Relaxed surfaces of CsOH (Cmc21)

Miller indices refer to the conventional cell with roughly a = 4.2 Å, b = 11.6 Å, c = 4.4 Å. A slab's termination, or an adsorbate's site, needn't be the most stable one. Unless it was free, the lattice is the bulk crystal's, which may come from another functional.

A (010) slab (6 Cs, 6 H and 6 O atoms), relaxed in r2SCAN:
18
Lattice="4.3338 0 0 0 4.4973 0 0 0 32.7279" pbc="T T F"
H 0 0.983 8.062
O 0 0.983 9.025
Cs 2.167 3.237 9.348
Cs 0 0.983 11.92
O 2.167 3.377 12.392
H 2.167 2.685 13.072
H 2.167 0.434 13.902
O 2.167 1.117 14.59
Cs 0 3.228 15.083
Cs 2.167 0.98 17.645
O 0 3.366 18.138
H 0 2.682 18.826
H 0 0.437 19.656
O 0 1.128 20.336
Cs 2.167 3.231 20.808
Cs 0 0.988 23.38
O 2.167 3.232 23.703
H 2.167 3.232 24.666

A (111) slab (10 Cs, 10 H and 10 O atoms), relaxed in r2SCAN with the first 10 atoms held:
30
Lattice="6.1122 0 0 -1.5364 6.0537 0 0 0 30.0026" pbc="T T F"
H 5.739 1.222 12.496
Cs 3.864 3.557 12.554
O 5.104 0.546 12.781
H -1.163 5.795 14.211
Cs 0.712 2.637 14.893
O -0.529 5.44 14.854
H 4.203 3.935 15.506
Cs 3.864 0.216 15.565
O 3.568 3.258 15.792
H 4.949 2.454 17.221
H 0.723 6.022 8.019
O 2.441 0.138 8.95
Cs 2.224 3.239 8.917
H -0.484 4.48 9.397
Cs 5.413 0.77 9.656
O 5.021 3.786 9.691
H 0.342 3.092 11.093
O 1.062 2.725 11.632
Cs 0.713 5.975 11.987
O -0.45 2.099 17.774
Cs -0.876 5.339 18.004
H 4.144 0.595 18.451
O 3.389 0 18.564
Cs 2.38 2.975 18.643
Cs 5.513 1.85 20.854
O 4.579 4.88 20.955
H 3.899 4.244 21.21
O 2.398 2.5 21.532
Cs 1.199 5.475 21.491
H 2.511 2.624 22.48
